Relaxed structures: Os(0001) on Ca-ended CaZrO3(010) (orthorhombic perovskite structure)

The metal film is strained to fit the substrate, and the learned potential PET-MAD placed it. DFT then relaxed the substrate's upper half and the film's two nearest planes, with the rest of the film rigid.

The interface (16 Ca, 48 O, 40 Os and 16 Zr atoms), relaxed in r2SCAN+rVV10:
120
Lattice="5.5648 0 0 0 11.5106 0 0 0 34.3707" pbc="T T F"
O 1.71 1.121 5.5
O 1.073 3.999 5.5
O 1.71 6.876 5.5
O 1.073 9.755 5.5
Zr 0.129 0.012 5.963
Zr 2.654 2.889 5.963
Zr 0.129 5.768 5.963
Zr 2.654 8.645 5.963
O 4.364 1.574 6.319
O 3.983 4.452 6.319
O 4.364 7.329 6.319
O 3.983 10.207 6.319
Ca 2.939 0.254 7.749
Ca 5.408 3.131 7.749
Ca 2.939 6.009 7.749
Ca 5.408 8.887 7.749
O 2.148 2.656 7.872
O 0.634 5.534 7.872
O 2.148 8.412 7.872
O 0.634 11.289 7.872
O 4.448 1.706 9.384
O 3.899 4.584 9.385
O 4.448 7.461 9.384
O 3.899 10.339 9.385
Zr 2.785 2.863 9.888
Zr 5.562 5.741 9.888
Zr 2.785 8.618 9.888
Zr 5.562 11.496 9.888
O 1.654 1.181 10.366
O 1.128 4.059 10.365
O 1.654 6.937 10.366
O 1.128 9.814 10.365
O 4.96 0.242 11.867
Ca 0.076 2.578 11.867
O 3.387 3.12 11.867
Ca 2.706 5.455 11.867
O 4.96 5.998 11.867
Ca 0.076 8.333 11.867
O 3.387 8.875 11.867
Ca 2.706 11.21 11.867
O 1.697 1.141 13.43
O 1.078 4.016 13.441
O 1.692 6.904 13.43
O 1.085 9.783 13.425
Zr 0.002 0.016 13.884
Zr 2.787 2.881 13.874
Zr 5.551 5.764 13.866
Zr 2.782 8.647 13.857
O 4.483 1.745 14.317
O 3.856 4.63 14.301
O 4.462 7.501 14.333
O 3.878 10.367 14.366
Ca 5.54 3.193 15.828
Ca 2.809 6.061 15.818
Ca 5.476 8.973 15.849
Ca 2.85 0.327 15.899
O 2.223 2.648 15.874
O 0.566 5.534 15.854
O 2.165 8.429 15.859
O 0.578 11.306 15.896
O 4.54 1.828 17.421
O 3.828 4.689 17.392
O 4.474 7.556 17.447
O 3.865 10.421 17.564
Zr 2.733 8.636 17.834
Zr 2.823 2.906 17.912
Zr 5.534 5.749 17.871
Zr 0.023 0.067 17.951
O 1.117 4.073 18.231
O 1.63 6.947 18.231
O 1.76 1.171 18.308
O 1.101 9.839 18.353
Ca 5.557 2.701 19.644
Ca 2.781 5.509 19.629
Ca 5.498 8.277 19.609
Ca 2.849 11.177 19.681
O 5.007 0.49 19.887
O 3.394 3.291 19.864
O 5.009 5.954 19.877
O 3.219 8.642 19.874
Os 2.766 8.329 21.816
Os 4.882 5.831 22.123
Os 5.247 1.15 22.242
Os 3.607 3.502 22.167
Os 0.897 3.623 22.308
Os 1.345 10.474 22.34
Os 2.461 1.254 22.35
Os 2.164 5.901 22.413
Os 0.326 8.127 22.401
Os 4.261 10.316 22.423
Os 5.075 2.788 24.344
Os 1.151 0.501 24.402
Os 3.93 0.498 24.402
Os 2.253 2.831 24.413
Os 3.557 5.017 24.356
Os 0.649 5.089 24.391
Os 4.422 7.388 24.433
Os 2.802 9.685 24.429
Os 1.701 7.431 24.474
Os 0.081 9.661 24.472
Os 2.497 1.252 26.568
Os 5.28 1.252 26.568
Os 0.828 3.554 26.568
Os 3.61 3.554 26.568
Os 1.941 5.856 26.568
Os 4.723 5.856 26.568
Os 0.271 8.159 26.568
Os 3.054 8.159 26.568
Os 1.384 10.461 26.568
Os 4.167 10.461 26.568
Os 1.199 0.485 28.724
Os 3.981 0.485 28.724
Os 2.312 2.787 28.724
Os 5.094 2.787 28.724
Os 0.642 5.089 28.724
Os 3.425 5.089 28.724
Os 1.755 7.391 28.724
Os 4.538 7.391 28.724
Os 0.086 9.693 28.724
Os 2.868 9.693 28.724

The strained film alone (40 Os atoms), relaxed in r2SCAN+rVV10:
40
Lattice="5.5648 0 0 0 11.5106 0 0 0 34.3707" pbc="T T F"
Os 2.521 1.228 22.329
Os 5.216 1.269 22.311
Os 3.606 3.548 22.308
Os 0.825 3.56 22.311
Os 2.087 5.796 22.335
Os 4.786 5.828 22.333
Os 0.255 8.147 22.314
Os 2.916 8.222 22.29
Os 1.426 10.444 22.319
Os 4.281 10.389 22.335
Os 1.124 0.507 24.405
Os 3.94 0.486 24.402
Os 2.261 2.797 24.406
Os 5.039 2.799 24.412
Os 0.649 5.077 24.397
Os 3.438 5.073 24.413
Os 1.686 7.404 24.411
Os 4.442 7.424 24.413
Os 0.091 9.673 24.41
Os 2.845 9.692 24.409
Os 2.497 1.252 26.568
Os 5.28 1.252 26.568
Os 0.828 3.554 26.568
Os 3.61 3.554 26.568
Os 1.941 5.856 26.568
Os 4.723 5.856 26.568
Os 0.271 8.159 26.568
Os 3.054 8.159 26.568
Os 1.384 10.461 26.568
Os 4.167 10.461 26.568
Os 1.199 0.485 28.724
Os 3.981 0.485 28.724
Os 2.312 2.787 28.724
Os 5.094 2.787 28.724
Os 0.642 5.089 28.724
Os 3.425 5.089 28.724
Os 1.755 7.391 28.724
Os 4.538 7.391 28.724
Os 0.086 9.693 28.724
Os 2.868 9.693 28.724

The substrate's slab alone (16 Ca, 48 O and 16 Zr atoms), relaxed in r2SCAN+rVV10:
80
Lattice="5.5648 0 0 0 11.5106 0 0 0 34.3707" pbc="T T F"
O 1.71 1.121 5.5
O 1.073 3.999 5.5
O 1.71 6.876 5.5
O 1.073 9.755 5.5
Zr 0.129 0.012 5.963
Zr 2.654 2.889 5.963
Zr 0.129 5.768 5.963
Zr 2.654 8.645 5.963
O 4.364 1.574 6.319
O 3.983 4.452 6.319
O 4.364 7.329 6.319
O 3.983 10.207 6.319
Ca 2.939 0.254 7.749
Ca 5.408 3.131 7.749
Ca 2.939 6.009 7.749
Ca 5.408 8.887 7.749
O 2.148 2.656 7.872
O 0.634 5.534 7.872
O 2.148 8.412 7.872
O 0.634 11.289 7.872
O 4.448 1.706 9.384
O 3.899 4.584 9.385
O 4.448 7.461 9.384
O 3.899 10.339 9.385
Zr 2.785 2.863 9.888
Zr 5.562 5.741 9.888
Zr 2.785 8.618 9.888
Zr 5.562 11.496 9.888
O 1.654 1.181 10.366
O 1.128 4.059 10.365
O 1.654 6.937 10.366
O 1.128 9.814 10.365
O 4.96 0.242 11.867
Ca 0.076 2.578 11.867
O 3.387 3.12 11.867
Ca 2.706 5.455 11.867
O 4.96 5.998 11.867
Ca 0.076 8.333 11.867
O 3.387 8.875 11.867
Ca 2.706 11.21 11.867
O 1.687 1.149 13.403
O 1.095 4.026 13.403
O 1.687 6.904 13.403
O 1.095 9.781 13.403
Zr 0.003 0.002 13.874
Zr 2.779 2.88 13.874
Zr 0.003 5.757 13.874
Zr 2.779 8.635 13.874
O 4.468 1.727 14.332
O 3.879 4.605 14.332
O 4.468 7.482 14.332
O 3.879 10.36 14.332
Ca 2.85 0.304 15.856
O 2.183 2.634 15.861
Ca 5.496 3.182 15.856
O 0.599 5.512 15.861
Ca 2.85 6.059 15.856
O 2.183 8.389 15.861
Ca 5.496 8.937 15.856
O 0.599 11.267 15.861
O 4.525 1.801 17.47
O 3.821 4.679 17.47
O 4.525 7.557 17.47
O 3.821 10.434 17.47
Zr 2.763 2.861 17.902
Zr 0.019 5.738 17.902
Zr 2.763 8.616 17.902
Zr 0.019 11.494 17.902
O 1.742 1.105 18.322
O 1.04 3.982 18.322
O 1.742 6.86 18.322
O 1.04 9.738 18.322
Ca 5.43 2.521 19.669
Ca 2.917 5.399 19.669
Ca 5.43 8.276 19.669
Ca 2.917 11.154 19.669
O 5.023 0.296 19.832
O 3.323 3.173 19.832
O 5.023 6.051 19.832
O 3.323 8.928 19.832

The strained film alone (40 Os atoms), relaxed in r2SCAN+rVV10:
40
Lattice="5.5648 0 0 0 11.5106 0 0 0 34.3707" pbc="T T F"
Os 2.777 1.238 22.189
Os 5.559 1.238 22.189
Os 1.108 3.54 22.189
Os 3.89 3.54 22.189
Os 2.22 5.842 22.189
Os 5.003 5.842 22.189
Os 0.551 8.144 22.189
Os 3.333 8.144 22.189
Os 1.664 10.446 22.189
Os 4.446 10.446 22.189
Os 1.414 0.495 24.276
Os 4.197 0.495 24.276
Os 2.527 2.797 24.276
Os 5.31 2.797 24.276
Os 0.858 5.099 24.276
Os 3.64 5.099 24.276
Os 1.971 7.401 24.276
Os 4.753 7.401 24.276
Os 0.301 9.703 24.276
Os 3.084 9.703 24.276
Os 2.762 1.255 26.435
Os 5.544 1.255 26.435
Os 1.092 3.557 26.435
Os 3.875 3.557 26.435
Os 2.205 5.859 26.435
Os 4.988 5.859 26.435
Os 0.536 8.161 26.435
Os 3.318 8.161 26.435
Os 1.649 10.463 26.435
Os 4.431 10.463 26.435
Os 1.464 0.487 28.59
Os 4.246 0.487 28.59
Os 2.576 2.789 28.59
Os 5.359 2.789 28.59
Os 0.907 5.091 28.59
Os 3.689 5.091 28.59
Os 2.02 7.393 28.59
Os 4.802 7.393 28.59
Os 0.351 9.696 28.59
Os 3.133 9.696 28.59
